Relaxed crystal structures

In4Al5As9 (I-4m2), relaxed in r2SCAN:
{"group": "I-4m2", "cell": {"a": 12.44, "c": 5.852}, "sites": [["Al", "2a", 0, 0, 0], ["Al", "8g", 0.3351, 0.3351, 0], ["In", "8i", 0.3273, 0, 0.9991], ["As", "8i", 0.1575, 0, 0.2629], ["As", "8h", 0.1756, 0.6756, 0.25], ["As", "2d", 0, 0.5, 0.75]]}

CaAl2As2 (P63/mmc), relaxed in r2SCAN:
{"group": "P6_3/mmc", "cell": {"a": 3.966, "c": 17.047}, "sites": [["Ca", "2a", 0, 0, 0], ["Al", "4f", "2/3", "1/3", 0.1745], ["As", "4f", "1/3", "2/3", 0.1132]]}

BaAl2As2 (P63/mmc), relaxed in r2SCAN:
{"group": "P6_3/mmc", "cell": {"a": 4.106, "c": 18.173}, "sites": [["Ba", "2a", 0, 0, 0], ["Al", "4f", "2/3", "1/3", 0.1791], ["As", "4f", "1/3", "2/3", 0.1258]]}

LiAlAs (P-3m1), relaxed in r2SCAN:
{"group": "P-3m1", "cell": {"a": 3.995, "c": 8.519}, "sites": [["Li", "2d", "2/3", "1/3", 0.094], ["Al", "2c", 0, 0, 0.35], ["As", "2d", "1/3", "2/3", 0.2256]]}

BaAl2As2 (P63/mmc), relaxed in LDA:
{"group": "P6_3/mmc", "cell": {"a": 4.039, "c": 17.81}, "sites": [["Ba", "2a", 0, 0, 0], ["Al", "4f", "2/3", "1/3", 0.1782], ["As", "4f", "1/3", "2/3", 0.1237]]}

BaAl2As2 (P21/c), relaxed in LDA:
{"group": "P2_1/c", "cell": {"a": 7.443, "b": 9.669, "c": 7.511, "beta": 115.36}, "sites": [["Ba", "4e", 0.591, 0.4101, 0.7776], ["Al", "4e", 0.0624, 0.2089, 0.6195], ["Al", "4e", 0.94, 0.0035, 0.7648], ["As", "4e", 0.2786, 0.1881, 0.445], ["As", "4e", 0.214, 0.8803, 1.0391]]}

BaAl2As2 (P21/c), relaxed in r2SCAN:
{"group": "P2_1/c", "cell": {"a": 7.66, "b": 9.962, "c": 7.622, "beta": 115.1}, "sites": [["Ba", "4e", 0.5822, 0.4011, 0.7772], ["Al", "4e", 0.0577, 0.2119, 0.6263], ["Al", "4e", 0.942, 0.0075, 0.7667], ["As", "4e", 0.2631, 0.1807, 0.4454], ["As", "4e", 0.2092, 0.8844, 0.0339]]}

MgAl2As2 (P63/mmc), relaxed in r2SCAN:
{"group": "P6_3/mmc", "cell": {"a": 3.864, "c": 16.522}, "sites": [["Mg", "2a", 0, 0, 0], ["Al", "4f", "2/3", "1/3", 0.172], ["As", "4f", "1/3", "2/3", 0.1045]]}

SrAl2As2 (P21/c), relaxed in r2SCAN:
{"group": "P2_1/c", "cell": {"a": 7.42, "b": 9.802, "c": 7.45, "beta": 115.47}, "sites": [["Sr", "4e", 0.5773, 0.3962, 0.7775], ["Al", "4e", 0.0578, 0.2128, 0.6304], ["Al", "4e", 0.9363, 0.0079, 0.7656], ["As", "4e", 0.2771, 0.1785, 0.4574], ["As", "4e", 0.2236, 0.8858, 0.0329]]}

CaAl2As2 (P63/mmc), relaxed in HSEsol:
{"group": "P6_3/mmc", "cell": {"a": 3.938, "c": 16.956}, "sites": [["Ca", "2a", 0, 0, 0], ["Al", "4f", "2/3", "1/3", 0.1743], ["As", "4f", "1/3", "2/3", 0.1128]]}
